Relaxed surfaces of ZrTeRu (F-43m)

Miller indices refer to the conventional cell with roughly a = 6.3 Å. A slab's termination, or an adsorbate's site, needn't be the most stable one. Unless it was free, the lattice is the bulk crystal's, which may come from another functional.

A (110) slab (7 Ru, 7 Te and 7 Zr atoms), relaxed in r2SCAN:
21
Lattice="4.4488 0 0 0 6.2916 0 0 0 28.3465" pbc="T T F"
Te 0 3.271 7.322
Zr 0 0.054 7.632
Ru 2.224 1.537 7.707
Zr 2.224 3.089 9.671
Ru 0 4.753 9.725
Te 2.224 6.238 9.767
Te 0 3.13 11.942
Ru 2.224 1.555 11.956
Zr 0 6.281 11.956
Zr 2.224 3.134 14.173
Ru 0 4.702 14.173
Te 2.224 6.274 14.173
Ru 2.224 1.555 16.391
Te 0 3.13 16.405
Zr 0 6.281 16.391
Ru 0 4.753 18.621
Te 2.224 6.238 18.579
Zr 2.224 3.089 18.675
Ru 2.224 1.537 20.639
Zr 0 0.054 20.715
Te 0 3.271 21.025

A (111) slab (4 Ru, 4 Te and 4 Zr atoms), relaxed in r2SCAN with the first 6 atoms held:
12
Lattice="4.4488 0 0 -2.2244 3.8528 0 0 0 27.7136" pbc="T T F"
Te 2.224 1.284 11.132
Ru 0 0 12.041
Zr 0 2.569 12.949
Te 0 0 14.765
Ru 0 2.569 15.673
Zr 2.224 1.284 16.581
Te 0 2.569 7.627
Ru 2.224 1.284 8.455
Zr 0 0 9.305
Te 0 2.569 18.415
Ru 2.224 1.284 19.271
Zr 0 0 20.157

A (331) slab (10 Ru, 10 Te and 10 Zr atoms), relaxed in r2SCAN with the first 12 atoms held:
30
Lattice="4.4488 0 0 2.2244 9.696 0 0 0 28.7122" pbc="T T F"
Te 4.449 4.083 11.83
Ru 2.224 2.552 12.191
Zr 4.449 1.021 12.552
Te 2.224 7.655 13.274
Ru 4.449 6.124 13.634
Zr 2.224 4.593 13.995
Te 2.224 1.531 14.717
Ru 0 0 15.078
Zr 4.449 8.165 15.439
Te 4.449 5.103 16.16
Ru 2.224 3.572 16.521
Zr 4.449 2.041 16.882
Te 4.449 2.924 7.522
Ru 2.224 1.495 8.055
Zr 2.224 9.658 8.34
Te 2.224 6.654 8.847
Ru 4.449 5.054 9.338
Zr 2.224 3.559 9.644
Te 2.224 0.477 10.449
Ru 2.224 8.699 10.745
Zr 4.449 7.088 11.054
Te 2.224 8.646 17.609
Ru 4.449 7.19 17.978
Zr 2.224 5.582 18.379
Te 2.224 2.47 19.007
Ru 4.449 1.01 19.362
Zr 4.449 9.15 19.788
Ru 2.224 4.461 20.647
Te 4.449 6.228 20.643
Zr 4.449 3.054 21.04

A (100) slab (10 Ru, 10 Te and 10 Zr atoms), relaxed in r2SCAN:
30
Lattice="6.2916 0 0 0 6.2916 0 0 0 30.729" pbc="T T F"
Ru 1.573 4.719 7.902
Te 3.284 0.138 8.966
Te 6.153 3.007 8.966
Zr 3.046 3.245 9.149
Zr 0.1 6.192 9.149
Ru 1.573 1.573 10.68
Ru 4.719 4.719 10.68
Zr 3.146 0 12.189
Te 6.288 0.004 12.243
Zr 0 3.146 12.189
Te 3.15 3.142 12.243
Ru 4.719 1.573 13.792
Ru 1.573 4.719 13.789
Zr 0.001 0 15.364
Te 3.146 0 15.364
Te 0 3.146 15.364
Zr 3.145 3.146 15.364
Ru 1.573 1.573 16.94
Ru 4.719 4.719 16.937
Zr 3.146 0 18.54
Zr 0 3.146 18.54
Te 3.15 3.15 18.486
Te 6.288 6.287 18.486
Ru 4.719 1.573 20.049
Ru 1.573 4.719 20.049
Zr 0.1 0.1 21.58
Zr 3.046 3.046 21.58
Te 6.153 3.284 21.763
Te 3.284 6.153 21.763
Ru 1.573 1.573 22.827
